Relaxed point defects in Y2La4O6P3Cu3 (Cmcm)

Each is one defect in a periodic cell, named by the atoms that it adds and removes. Nearby atoms may have rearranged, and its site needn't be the most stable one. Unless it was free, the lattice is the bulk crystal's, which may come from another functional.

One O vacancy (Cu18La24O35P18Y12, charge +1, atomic moments summing to 0.4 μB), relaxed in r2SCAN:
107
Lattice="-11.927 0 0 -5.9635 10.3383 0 0 0 -14.9393" pbc="T T T"
O -5.964 1.053 -14.062
O -10.025 1.171 -14.052
O -1.898 1.169 -14.052
O -7.85 4.648 -14.063
O -4.076 4.647 -14.063
O -5.961 7.942 -14.076
O -13.832 8.108 -14.062
O -10.019 8.104 -14.064
Y -5.964 5.762 -13.51
Y -11.928 9.206 -13.495
Y -11.929 2.175 -13.405
La -7.938 2.288 -13.4
La -3.992 2.288 -13.401
La -13.998 5.802 -13.37
La -9.859 5.801 -13.372
La -15.918 9.176 -13.411
La -7.94 9.176 -13.409
Cu -11.928 4.565 -11.436
P -11.926 0.017 -11.225
Cu -5.966 1.131 -11.199
Cu -9.946 1.155 -11.181
Cu -1.984 1.157 -11.182
P -13.891 3.435 -11.24
P -9.959 3.435 -11.237
P -5.963 3.463 -11.198
Cu -7.936 4.598 -11.192
Cu -3.995 4.597 -11.193
P -11.927 6.898 -11.249
P -7.932 6.88 -11.218
P -3.994 6.881 -11.216
Cu -5.967 8.019 -11.206
Cu -13.893 8.055 -11.186
Cu -9.966 8.055 -11.187
P -13.891 10.326 -11.191
P -9.959 10.327 -11.196
La -7.937 2.292 -9.001
La -3.992 2.29 -8.999
La -13.892 5.73 -9.013
La -9.964 5.729 -9.014
La -15.912 9.181 -9.006
La -7.943 9.18 -9.006
Y -11.927 2.319 -8.918
Y -5.963 5.756 -8.915
Y -11.927 9.215 -8.908
O -10.034 1.203 -8.368
O -1.891 1.203 -8.369
O -4.056 4.649 -8.366
O -7.868 4.654 -8.366
O -5.964 7.944 -8.36
O -13.82 8.085 -8.367
O -10.03 8.085 -8.367
O -5.964 1.06 -8.338
O -11.928 4.497 -8.349
O -7.864 2.245 -6.581
O -4.062 2.242 -6.58
O -11.925 2.387 -6.584
O -13.824 5.691 -6.578
O -10.03 5.688 -6.578
O -5.96 5.834 -6.602
O -15.994 9.133 -6.59
O -7.859 9.135 -6.591
O -11.923 9.284 -6.592
Y -5.962 1.133 -6.02
Y -11.925 4.576 -6.043
Y -5.961 8.019 -6.032
La -9.944 1.145 -5.941
La -1.977 1.145 -5.942
La -7.931 4.599 -5.944
La -3.988 4.599 -5.942
La -9.944 8.05 -5.943
La -13.903 8.052 -5.943
Cu -11.922 2.308 -3.772
Cu -13.902 5.738 -3.777
Cu -9.942 5.737 -3.778
P -7.936 0.009 -3.723
P -3.987 0.009 -3.72
Cu -7.93 2.285 -3.726
Cu -3.988 2.283 -3.725
P -5.961 3.427 -3.724
P -13.898 3.453 -3.738
P -9.954 3.454 -3.737
Cu -5.957 5.759 -3.721
P -11.924 6.878 -3.742
P -7.931 6.901 -3.731
P -3.992 6.902 -3.731
Cu -15.914 9.181 -3.714
Cu -11.92 9.214 -3.729
Cu -7.929 9.182 -3.714
P -5.961 10.325 -3.719
Y -11.924 4.593 -1.683
La -9.958 1.174 -1.514
La -1.96 1.177 -1.513
La -7.949 4.595 -1.531
La -3.969 4.596 -1.531
La -13.891 8.038 -1.531
La -9.954 8.038 -1.532
Y -5.961 8.025 -1.45
Y -5.961 1.13 -1.44
O -7.873 2.245 -0.882
O -4.053 2.243 -0.882
O -5.961 5.829 -0.892
O -15.986 9.142 -0.898
O -7.865 9.144 -0.897
O -11.924 9.278 -0.877
O -13.718 5.63 -0.803
O -10.132 5.631 -0.805
O -11.927 2.574 -0.723

One P vacancy (Cu18La24O36P17Y12, charge -3), loosely relaxed in r2SCAN:
107
Lattice="-11.927 0 0 -5.9635 10.3383 0 0 0 -14.9393" pbc="T T T"
O -5.949 1.057 -14.054
O -11.936 4.556 -14.077
O -7.852 4.611 -14.059
O -4.066 4.619 -14.059
O -5.948 7.917 -14.088
O -10.059 1.206 -14.047
O -1.842 1.193 -14.029
O -13.841 8.108 -14.041
O -10.041 8.114 -14.049
Y -11.918 2.391 -13.486
Y -5.965 5.752 -13.508
Y -11.939 9.21 -13.489
La -7.968 2.261 -13.394
La -3.957 2.273 -13.4
La -9.912 5.744 -13.385
La -13.932 5.76 -13.396
La -7.913 9.144 -13.349
La -15.968 9.19 -13.321
Cu -10.133 1.136 -11.201
Cu -5.953 1.1 -11.191
Cu -1.859 1.147 -11.213
P -13.851 3.421 -11.211
P -9.981 3.439 -11.22
P -5.952 3.437 -11.218
Cu -11.926 4.628 -11.205
Cu -7.944 4.565 -11.208
Cu -3.977 4.577 -11.202
P -7.934 6.844 -11.216
P -11.929 6.942 -11.224
P -3.987 6.852 -11.208
Cu -13.909 8.049 -11.196
Cu -5.97 8.014 -11.2
Cu -9.951 8.05 -11.202
P -13.934 10.33 -11.204
P -9.877 10.334 -11.214
La -15.943 9.196 -9.068
La -7.963 2.249 -9.001
La -3.935 2.288 -8.99
La -13.925 5.733 -8.992
La -9.909 5.747 -9.019
La -7.921 9.133 -9.04
Y -11.941 2.395 -8.906
Y -5.979 5.755 -8.897
Y -11.959 9.219 -8.903
O -5.93 1.074 -8.365
O -1.827 1.131 -8.402
O -10.091 1.231 -8.395
O -7.854 4.605 -8.369
O -4.105 4.624 -8.37
O -13.817 8.048 -8.385
O -10.053 8.104 -8.385
O -11.908 4.567 -8.346
O -5.96 7.93 -8.343
O -4.098 2.207 -6.575
O -7.852 2.298 -6.585
O -11.894 2.394 -6.581
O -10.049 5.684 -6.572
O -13.828 5.76 -6.565
O -5.949 5.801 -6.585
O -16.068 9.128 -6.594
O -7.852 9.164 -6.582
O -11.895 9.255 -6.596
Y -6.001 1.11 -6.057
La -9.925 1.125 -5.982
La -1.96 1.176 -5.974
Y -11.961 4.587 -6.043
La -7.946 4.616 -5.951
La -3.955 4.565 -5.957
La -9.926 8.033 -5.968
Y -5.989 8.007 -6.048
La -13.931 8.096 -5.976
Cu -11.915 2.32 -3.752
P -7.934 0.014 -3.735
P -3.99 0.006 -3.72
Cu -7.933 2.289 -3.742
Cu -3.983 2.28 -3.743
P -5.96 3.423 -3.722
P -13.893 3.463 -3.725
P -9.953 3.457 -3.725
Cu -13.9 5.748 -3.748
Cu -9.954 5.737 -3.739
Cu -5.954 5.753 -3.744
P -11.929 6.884 -3.723
P -7.928 6.905 -3.718
P -3.997 6.905 -3.728
Cu -15.923 9.184 -3.74
Cu -11.921 9.208 -3.743
Cu -7.929 9.186 -3.743
P -5.965 10.332 -3.73
La -9.948 1.149 -1.521
La -1.953 1.158 -1.516
La -7.942 4.6 -1.536
La -3.967 4.588 -1.537
La -13.926 8.072 -1.516
La -9.929 8.051 -1.521
Y -5.963 1.122 -1.432
Y -11.933 4.6 -1.444
Y -5.966 8.013 -1.436
O -7.858 2.237 -0.876
O -4.058 2.22 -0.874
O -11.908 2.418 -0.879
O -13.837 5.726 -0.888
O -10.02 5.689 -0.89
O -5.949 5.811 -0.879
O -16.016 9.147 -0.874
O -7.842 9.155 -0.874
O -11.928 9.28 -0.868

One P vacancy (Cu18La24O36P17Y12, charge +1), loosely relaxed in r2SCAN:
107
Lattice="-11.927 0 0 -5.9635 10.3383 0 0 0 -14.9393" pbc="T T T"
O -1.912 1.209 -14.05
O -11.936 4.504 -14.061
O -7.862 4.635 -14.06
O -5.952 7.949 -14.074
O -9.998 8.08 -14.07
O -6 1.024 -14.028
O -10.015 1.199 -14.041
O -4.059 4.649 -14.04
O -13.828 8.142 -14.017
Y -11.939 2.315 -13.515
Y -5.964 5.756 -13.516
Y -11.88 9.17 -13.517
La -7.942 2.314 -13.428
La -4.009 2.289 -13.406
La -9.949 5.736 -13.423
La -13.901 5.757 -13.404
La -15.938 9.186 -13.428
La -7.929 9.187 -13.422
Cu -6.041 1.054 -11.206
Cu -1.99 1.146 -11.206
Cu -10.039 1.208 -11.207
P -13.892 3.434 -11.206
P -9.934 3.437 -11.207
P -5.993 3.415 -11.204
Cu -11.924 4.594 -11.206
Cu -7.93 4.608 -11.206
Cu -4.006 4.61 -11.206
P -15.895 6.93 -11.207
P -7.912 6.868 -11.206
P -11.914 6.952 -11.203
Cu -9.917 8.028 -11.207
Cu -5.967 8.015 -11.206
Cu -13.873 8.135 -11.207
P -17.879 10.336 -11.204
P -9.99 10.297 -11.208
La -7.945 2.32 -8.983
La -4.007 2.284 -9.008
La -9.945 5.732 -8.989
La -13.906 5.756 -9.007
La -15.937 9.182 -8.988
La -7.934 9.186 -8.991
Y -11.938 2.319 -8.898
Y -5.963 5.757 -8.897
Y -11.877 9.172 -8.895
O -6.003 1.027 -8.384
O -10.016 1.197 -8.372
O -1.909 1.207 -8.361
O -11.936 4.507 -8.351
O -7.859 4.637 -8.351
O -4.061 4.645 -8.371
O -13.826 8.142 -8.393
O -5.952 7.95 -8.339
O -10 8.076 -8.343
O -7.857 2.243 -6.583
O -4.087 2.239 -6.604
O -11.932 2.392 -6.598
O -13.828 5.706 -6.6
O -10.03 5.685 -6.578
O -5.961 5.834 -6.595
O -15.994 9.136 -6.584
O -7.85 9.137 -6.579
O -11.911 9.273 -6.589
Y -5.963 1.119 -6.027
Y -11.926 4.582 -6.027
Y -5.958 8.019 -6.007
La -1.984 1.149 -5.938
La -9.952 1.16 -5.936
La -7.942 4.596 -5.924
La -3.984 4.6 -5.938
La -9.937 8.042 -5.918
La -13.897 8.05 -5.938
P -7.929 0.008 -3.738
P -3.994 0.012 -3.732
Cu -11.928 2.317 -3.737
Cu -7.932 2.285 -3.737
Cu -3.988 2.286 -3.737
P -5.96 3.422 -3.74
P -13.899 3.457 -3.736
P -9.961 3.453 -3.734
Cu -13.898 5.734 -3.737
Cu -9.953 5.728 -3.737
Cu -5.953 5.757 -3.737
P -11.929 6.869 -3.739
P -7.927 6.899 -3.74
P -3.991 6.902 -3.733
Cu -15.911 9.179 -3.738
Cu -11.921 9.205 -3.736
Cu -7.93 9.181 -3.737
P -5.961 10.319 -3.741
La -7.936 4.601 -1.551
La -9.939 8.034 -1.556
La -1.977 1.148 -1.535
La -9.955 1.153 -1.538
La -3.99 4.595 -1.533
Y -5.964 8.023 -1.466
La -13.893 8.051 -1.531
Y -5.968 1.124 -1.444
Y -11.928 4.585 -1.445
O -7.862 2.246 -0.891
O -4.085 2.234 -0.87
O -11.929 2.395 -0.875
O -13.832 5.705 -0.872
O -10.028 5.68 -0.894
O -5.96 5.838 -0.878
O -15.995 9.131 -0.891
O -7.857 9.138 -0.894
O -11.906 9.276 -0.884

One P vacancy (Cu18La24O36P17Y12, charge -1), loosely relaxed in r2SCAN:
107
Lattice="-11.927 0 0 -5.9635 10.3383 0 0 0 -14.9393" pbc="T T T"
O -5.952 1.055 -14.052
O -11.937 4.55 -14.071
O -7.857 4.623 -14.052
O -4.059 4.625 -14.057
O -5.956 7.913 -14.079
O -10.057 1.21 -14.042
O -1.85 1.192 -14.025
O -13.842 8.108 -14.04
O -10.029 8.115 -14.042
Y -11.918 2.388 -13.482
Y -5.963 5.748 -13.501
Y -11.935 9.209 -13.49
La -7.969 2.273 -13.393
La -3.963 2.276 -13.4
La -9.917 5.748 -13.379
La -13.927 5.764 -13.398
La -15.971 9.19 -13.328
La -7.906 9.155 -13.349
P -3.922 0 -11.206
Cu -10.122 1.141 -11.207
Cu -5.964 1.103 -11.208
Cu -1.861 1.154 -11.207
P -13.854 3.428 -11.206
P -9.985 3.442 -11.207
P -5.956 3.445 -11.205
Cu -11.93 4.633 -11.204
Cu -7.947 4.572 -11.205
Cu -3.978 4.579 -11.206
P -7.937 6.848 -11.203
P -3.991 6.854 -11.207
P -11.93 6.951 -11.204
Cu -5.974 8.007 -11.208
Cu -13.913 8.058 -11.208
Cu -9.95 8.056 -11.207
P -13.943 10.336 -11.207
La -15.967 9.186 -9.081
La -7.911 9.151 -9.061
La -7.971 2.271 -9.019
La -3.961 2.274 -9.014
La -9.915 5.745 -9.033
La -13.93 5.762 -9.015
Y -11.919 2.388 -8.934
Y -5.962 5.75 -8.912
Y -11.935 9.211 -8.921
O -5.953 1.057 -8.36
O -10.06 1.204 -8.375
O -1.848 1.193 -8.39
O -7.854 4.618 -8.359
O -4.06 4.623 -8.355
O -13.842 8.111 -8.371
O -10.032 8.114 -8.367
O -11.939 4.551 -8.345
O -5.954 7.915 -8.331
O -7.867 2.228 -6.594
O -4.051 2.225 -6.594
O -11.924 2.419 -6.595
O -13.838 5.705 -6.58
O -10.014 5.694 -6.585
O -5.961 5.814 -6.592
O -16.011 9.144 -6.596
O -7.845 9.135 -6.597
O -11.933 9.281 -6.6
La -9.955 1.149 -5.958
Y -5.96 1.123 -6.045
La -1.96 1.144 -5.965
Y -11.924 4.597 -6.035
Y -5.96 8.01 -6.038
La -13.926 8.061 -5.958
La -9.935 8.052 -5.956
La -7.945 4.59 -5.945
La -3.976 4.59 -5.941
P -7.935 0.005 -3.733
P -3.989 0.004 -3.735
Cu -11.922 2.319 -3.737
Cu -7.934 2.28 -3.738
Cu -3.981 2.276 -3.737
P -5.961 3.414 -3.74
P -13.897 3.454 -3.737
P -9.955 3.454 -3.735
Cu -13.898 5.737 -3.736
Cu -9.949 5.734 -3.737
Cu -5.959 5.75 -3.738
P -11.926 6.875 -3.739
P -7.93 6.898 -3.739
P -3.998 6.9 -3.734
Cu -15.921 9.179 -3.736
Cu -11.922 9.205 -3.738
Cu -7.928 9.177 -3.737
P -5.964 10.324 -3.739
La -9.959 1.147 -1.516
La -1.954 1.145 -1.51
La -7.939 4.591 -1.528
La -3.979 4.586 -1.532
La -13.92 8.062 -1.513
La -9.937 8.051 -1.513
Y -5.961 1.127 -1.429
Y -11.926 4.603 -1.441
Y -5.961 8.016 -1.434
O -7.869 2.23 -0.878
O -4.048 2.221 -0.88
O -11.924 2.424 -0.881
O -13.842 5.705 -0.894
O -10.01 5.692 -0.889
O -5.96 5.819 -0.883
O -16.011 9.14 -0.875
O -7.852 9.134 -0.879
O -11.929 9.284 -0.87

One La vacancy (Cu18La23O36P18Y12, charge -3), loosely relaxed in r2SCAN:
107
Lattice="-11.927 0 0 -5.9635 10.3383 0 0 0 -14.9393" pbc="T T T"
O -5.698 0.9 -14.142
O -10.345 1.019 -14.111
O -11.953 4.501 -14.063
O -4.058 4.673 -14.052
O -7.867 5.015 -14.113
O -5.946 7.976 -14.063
O -13.814 8.079 -14.051
O -10.02 8.079 -14.053
O -1.94 1.213 -14.049
Y -11.96 2.303 -13.492
Y -5.962 5.799 -13.496
Y -11.914 9.203 -13.499
La -4.071 2.302 -13.411
La -13.905 5.743 -13.392
La -9.931 5.692 -13.401
La -15.887 9.234 -13.401
La -7.943 9.193 -13.412
Cu -9.924 1.183 -11.276
Cu -6.013 1.159 -11.273
Cu -7.946 4.567 -11.278
P -11.924 0.033 -11.172
Cu -1.988 1.162 -11.21
P -13.905 3.441 -11.191
Cu -11.938 4.575 -11.186
Cu -4 4.611 -11.185
P -11.931 6.909 -11.184
P -7.93 6.875 -11.183
P -3.991 6.888 -11.176
Cu -9.957 8.049 -11.206
Cu -5.967 8.032 -11.199
Cu -13.898 8.054 -11.182
P -9.976 10.333 -11.193
P -9.977 3.44 -11.13
P -5.962 3.483 -11.111
P -13.894 10.318 -11.115
La -7.948 2.299 -9.066
La -4.011 2.29 -9.018
La -13.908 5.737 -8.989
La -9.939 5.723 -9.015
La -15.907 9.205 -9.017
La -7.945 9.186 -9.012
Y -11.908 2.32 -8.922
Y -5.976 5.74 -8.929
Y -11.945 9.226 -8.924
O -10.029 8.102 -8.35
O -5.949 1.051 -8.319
O -10.045 1.191 -8.323
O -1.885 1.197 -8.349
O -11.935 4.508 -8.318
O -7.87 4.67 -8.324
O -4.051 4.653 -8.328
O -5.975 7.943 -8.346
O -13.818 8.076 -8.328
O -7.864 2.242 -6.622
O -4.052 2.234 -6.582
O -11.926 2.393 -6.589
O -13.816 5.686 -6.565
O -10.032 5.699 -6.582
O -5.961 5.835 -6.598
O -15.998 9.132 -6.588
O -7.858 9.136 -6.579
O -11.919 9.281 -6.59
Y -5.976 1.141 -6.025
Y -11.914 4.574 -6.017
Y -5.954 8.014 -6.043
La -9.926 1.162 -5.923
La -1.961 1.156 -5.943
La -7.935 4.57 -5.928
La -3.988 4.595 -5.932
La -9.948 8.043 -5.942
La -13.902 8.05 -5.933
P -5.951 3.435 -3.797
Cu -13.892 5.731 -3.764
P -11.916 6.864 -3.752
P -3.991 6.904 -3.771
P -13.893 10.334 -3.789
P -3.987 0.005 -3.727
Cu -11.913 2.312 -3.712
Cu -3.984 2.283 -3.731
P -13.89 3.452 -3.748
P -9.949 3.451 -3.75
Cu -9.939 5.722 -3.716
Cu -5.958 5.763 -3.729
P -7.929 6.897 -3.729
Cu -15.912 9.182 -3.727
Cu -11.916 9.2 -3.727
Cu -7.926 9.177 -3.728
P -5.956 10.32 -3.726
Cu -7.916 2.279 -3.596
La -1.98 1.152 -1.519
La -3.978 4.613 -1.541
La -13.903 8.024 -1.538
La -9.945 8.025 -1.523
Y -5.937 1.112 -1.391
La -9.933 1.171 -1.443
Y -11.937 4.589 -1.445
La -7.919 4.569 -1.442
Y -5.94 8.042 -1.437
O -7.83 2.223 -1.159
O -4.043 2.308 -0.938
O -11.978 2.436 -0.908
O -13.83 5.688 -0.891
O -10.065 5.677 -0.916
O -5.89 5.868 -0.918
O -15.946 9.098 -0.924
O -7.86 9.132 -0.885
O -11.948 9.207 -0.932

One La vacancy (Cu18La23O36P18Y12, charge -2, atomic moments summing to 0.7 μB), relaxed in r2SCAN:
107
Lattice="-11.927 0 0 -5.9635 10.3383 0 0 0 -14.9393" pbc="T T T"
O -5.699 0.904 -14.14
O -10.339 1.02 -14.108
O -1.937 1.203 -14.053
O -11.952 4.506 -14.068
O -4.051 4.67 -14.059
O -7.868 5.011 -14.11
O -5.95 7.978 -14.068
O -13.816 8.072 -14.056
O -10.018 8.083 -14.054
Y -11.962 2.307 -13.513
Y -5.957 5.797 -13.516
Y -11.922 9.203 -13.519
La -4.066 2.306 -13.433
La -13.908 5.741 -13.419
La -9.934 5.698 -13.423
La -15.886 9.229 -13.421
La -7.944 9.189 -13.429
Cu -9.941 1.188 -11.291
Cu -6.034 1.176 -11.301
Cu -7.957 4.568 -11.294
P -11.918 0.026 -11.167
Cu -2.003 1.163 -11.21
P -13.897 3.435 -11.185
Cu -11.946 4.581 -11.185
Cu -4.014 4.618 -11.183
P -11.923 6.903 -11.177
P -7.92 6.87 -11.175
P -3.981 6.885 -11.174
Cu -5.976 8.039 -11.199
Cu -13.911 8.054 -11.181
Cu -9.972 8.059 -11.204
P -9.971 10.333 -11.182
P -9.964 3.437 -11.144
P -5.954 3.477 -11.139
P -13.885 10.311 -11.142
La -7.951 2.296 -9.037
La -4.008 2.289 -8.993
La -13.908 5.736 -8.967
La -9.938 5.723 -8.99
La -15.908 9.207 -8.991
La -7.945 9.185 -8.989
Y -11.911 2.318 -8.899
Y -5.975 5.748 -8.903
Y -11.94 9.225 -8.903
O -5.955 1.056 -8.322
O -10.035 1.192 -8.326
O -1.889 1.196 -8.347
O -11.932 4.506 -8.318
O -4.053 4.649 -8.329
O -7.864 4.659 -8.327
O -5.968 7.948 -8.34
O -13.819 8.08 -8.33
O -10.025 8.097 -8.349
O -7.862 2.247 -6.617
O -4.059 2.232 -6.581
O -11.922 2.389 -6.585
O -13.817 5.688 -6.563
O -10.03 5.693 -6.579
O -5.961 5.836 -6.593
O -15.999 9.132 -6.584
O -7.857 9.138 -6.575
O -11.915 9.283 -6.589
Y -5.979 1.139 -6.009
Y -11.915 4.571 -6.005
Y -5.955 8.014 -6.022
La -9.918 1.162 -5.909
La -1.965 1.159 -5.93
La -7.933 4.575 -5.911
La -3.987 4.593 -5.922
La -9.946 8.039 -5.931
La -13.9 8.055 -5.923
P -5.951 3.434 -3.795
P -13.889 3.451 -3.755
Cu -13.892 5.731 -3.766
P -11.916 6.863 -3.754
P -3.992 6.906 -3.773
P -13.89 10.335 -3.789
P -3.988 0.005 -3.725
Cu -11.912 2.31 -3.71
Cu -3.984 2.283 -3.729
P -9.95 3.451 -3.748
Cu -9.937 5.722 -3.713
Cu -5.958 5.762 -3.726
P -7.928 6.896 -3.728
Cu -15.91 9.184 -3.723
Cu -11.915 9.199 -3.725
Cu -7.926 9.177 -3.728
P -5.955 10.319 -3.722
Cu -7.915 2.279 -3.576
La -3.973 4.612 -1.556
La -13.901 8.03 -1.552
La -1.979 1.163 -1.534
Y -11.94 4.584 -1.463
La -9.944 8.022 -1.535
Y -5.943 8.036 -1.453
Y -5.946 1.111 -1.398
La -9.923 1.172 -1.448
La -7.919 4.57 -1.448
O -7.83 2.229 -1.16
O -4.048 2.306 -0.941
O -11.972 2.433 -0.911
O -13.828 5.693 -0.9
O -10.069 5.676 -0.918
O -5.889 5.864 -0.919
O -15.951 9.096 -0.926
O -7.86 9.138 -0.89
O -11.946 9.207 -0.931

One Y vacancy (Cu18La24O36P18Y11, charge -3), loosely relaxed in r2SCAN:
107
Lattice="-11.927 0 0 -5.9635 10.3383 0 0 0 -14.9393" pbc="T T T"
O -11.925 4.883 -14.181
O -9.641 0.975 -14.147
O -5.962 1.046 -14.069
O -2.285 0.975 -14.147
O -7.842 4.656 -14.053
O -4.086 4.658 -14.055
O -5.96 7.921 -14.061
O -13.819 8.082 -14.055
O -10.029 8.08 -14.054
Y -5.966 5.756 -13.484
Y -11.928 9.197 -13.506
La -7.949 2.286 -13.404
La -3.976 2.291 -13.403
La -13.886 5.703 -13.415
La -9.967 5.707 -13.416
La -15.916 9.196 -13.401
La -7.933 9.195 -13.402
Cu -5.965 1.126 -11.192
Cu -9.979 1.167 -11.228
Cu -1.951 1.172 -11.232
P -5.964 3.467 -11.174
Cu -11.933 4.534 -11.234
Cu -7.937 4.603 -11.167
Cu -4 4.606 -11.167
P -11.926 6.897 -11.188
P -7.93 6.874 -11.169
P -3.996 6.877 -11.175
Cu -13.899 8.043 -11.198
Cu -9.959 8.044 -11.197
Cu -5.967 8.015 -11.169
P -13.894 10.321 -11.179
P -9.954 10.324 -11.178
P -9.938 3.441 -11.098
P -1.994 3.443 -11.117
P -5.963 10.332 -11.109
Y -11.927 2.308 -8.954
La -7.955 2.296 -9.011
La -3.973 2.293 -9.008
La -13.896 5.727 -9.009
La -9.964 5.724 -9.013
La -15.923 9.197 -9.006
La -7.936 9.197 -9.009
Y -5.967 5.762 -8.893
Y -11.928 9.205 -8.917
O -5.96 1.043 -8.335
O -10.015 1.192 -8.325
O -1.907 1.197 -8.328
O -11.931 4.504 -8.322
O -7.852 4.656 -8.33
O -4.071 4.655 -8.327
O -5.962 7.941 -8.316
O -13.813 8.099 -8.342
O -10.039 8.099 -8.341
O -7.855 2.234 -6.588
O -4.068 2.242 -6.584
O -11.926 2.387 -6.626
O -13.817 5.699 -6.582
O -10.037 5.702 -6.583
O -5.963 5.844 -6.574
O -15.985 9.133 -6.579
O -7.866 9.133 -6.58
O -11.929 9.285 -6.578
Y -5.957 1.136 -6.034
Y -11.922 4.553 -6.018
Y -5.96 8.033 -6.017
La -9.97 1.17 -5.922
La -1.952 1.166 -5.922
La -7.946 4.591 -5.941
La -3.979 4.601 -5.933
La -13.906 8.043 -5.942
La -9.947 8.051 -5.941
P -5.961 3.428 -3.78
P -13.909 3.462 -3.804
P -9.942 3.461 -3.807
Cu -5.959 5.765 -3.77
P -7.93 6.908 -3.767
P -3.996 6.91 -3.757
P -5.96 10.322 -3.766
P -7.932 0.011 -3.728
P -3.99 0.013 -3.723
Cu -7.929 2.286 -3.738
Cu -3.988 2.285 -3.736
Cu -13.899 5.738 -3.734
Cu -9.946 5.735 -3.738
P -11.924 6.875 -3.727
Cu -15.914 9.186 -3.721
Cu -11.921 9.209 -3.729
Cu -7.928 9.187 -3.721
Cu -11.921 2.33 -3.573
La -9.953 1.161 -1.474
La -1.971 1.16 -1.474
La -7.922 4.601 -1.544
La -4.002 4.603 -1.543
La -13.907 8.043 -1.531
La -9.938 8.043 -1.532
Y -5.96 1.141 -1.445
Y -11.923 4.635 -1.424
Y -5.959 8.01 -1.45
O -11.924 2.438 -1.219
O -13.91 5.701 -0.954
O -9.94 5.701 -0.955
O -7.812 2.301 -0.935
O -4.112 2.301 -0.935
O -5.964 5.838 -0.889
O -16.007 9.077 -0.926
O -7.842 9.077 -0.926
O -11.922 9.283 -0.881

One Cu vacancy (Cu17La24O36P18Y12, charge -1), relaxed in r2SCAN:
107
Lattice="-11.927 0 0 -5.9635 10.3383 0 0 0 -14.9393" pbc="T T T"
O -5.965 1.053 -14.054
O -5.966 7.946 -14.065
O -10.034 1.2 -14.049
O -1.893 1.202 -14.048
O -11.929 4.496 -14.045
O -4.062 4.649 -14.045
O -7.865 4.652 -14.044
O -13.828 8.096 -14.046
O -10.028 8.092 -14.044
Y -5.966 5.759 -13.49
Y -11.929 9.199 -13.469
Y -11.93 2.338 -13.441
La -7.949 2.298 -13.387
La -3.98 2.297 -13.387
La -15.916 9.186 -13.401
La -7.945 9.185 -13.4
La -13.869 5.718 -13.339
La -9.994 5.715 -13.337
P -11.928 0.019 -11.206
P -7.941 0.001 -11.207
P -3.986 0.004 -11.207
Cu -5.968 1.133 -11.207
Cu -9.956 1.16 -11.207
Cu -1.976 1.166 -11.206
P -13.891 3.443 -11.207
P -9.948 3.43 -11.207
P -5.962 3.471 -11.206
Cu -7.93 4.602 -11.208
Cu -4 4.599 -11.208
P -7.933 6.881 -11.208
P -3.997 6.884 -11.207
P -11.934 6.975 -11.207
Cu -5.97 8.024 -11.207
Cu -13.917 8.08 -11.208
Cu -9.948 8.076 -11.208
La -13.87 5.716 -9.076
La -9.993 5.714 -9.079
Y -11.929 2.339 -8.973
La -7.95 2.299 -9.027
La -3.98 2.297 -9.027
La -15.914 9.185 -9.012
La -7.946 9.184 -9.014
Y -5.966 5.76 -8.925
Y -11.93 9.2 -8.945
O -5.965 1.053 -8.361
O -10.033 1.2 -8.366
O -1.892 1.201 -8.368
O -11.928 4.498 -8.37
O -4.063 4.649 -8.369
O -7.863 4.652 -8.369
O -13.827 8.094 -8.367
O -10.029 8.092 -8.37
O -5.965 7.947 -8.349
O -7.865 2.246 -6.589
O -4.064 2.243 -6.591
O -11.925 2.395 -6.611
O -13.818 5.687 -6.608
O -10.038 5.683 -6.611
O -5.962 5.834 -6.601
O -15.995 9.133 -6.587
O -7.862 9.136 -6.589
O -11.925 9.278 -6.603
Y -11.926 4.576 -6.055
Y -5.962 1.129 -6.048
La -9.951 1.156 -5.951
La -1.97 1.157 -5.952
La -7.947 4.601 -5.958
La -3.976 4.601 -5.956
La -13.898 8.036 -5.957
La -9.952 8.035 -5.959
Y -5.963 8.021 -6.035
P -7.933 0.005 -3.737
P -3.993 0.006 -3.737
Cu -11.922 2.316 -3.738
Cu -7.931 2.285 -3.738
Cu -3.988 2.284 -3.739
P -5.962 3.426 -3.738
P -13.897 3.453 -3.737
P -9.956 3.454 -3.737
Cu -13.893 5.73 -3.738
Cu -9.953 5.729 -3.739
Cu -5.959 5.757 -3.738
P -11.925 6.871 -3.738
P -7.935 6.897 -3.737
P -3.992 6.898 -3.737
Cu -15.912 9.176 -3.737
Cu -11.922 9.204 -3.738
Cu -7.935 9.177 -3.738
P -5.962 10.317 -3.739
La -9.952 1.155 -1.523
La -1.969 1.156 -1.524
La -7.945 4.601 -1.517
La -3.976 4.6 -1.519
La -13.897 8.036 -1.517
La -9.952 8.034 -1.516
Y -5.962 1.13 -1.427
Y -11.926 4.576 -1.42
Y -5.963 8.022 -1.439
O -7.865 2.246 -0.885
O -4.062 2.242 -0.884
O -11.925 2.395 -0.864
O -13.818 5.687 -0.866
O -10.037 5.683 -0.865
O -5.961 5.835 -0.875
O -15.994 9.132 -0.887
O -7.862 9.136 -0.885
O -11.925 9.279 -0.872
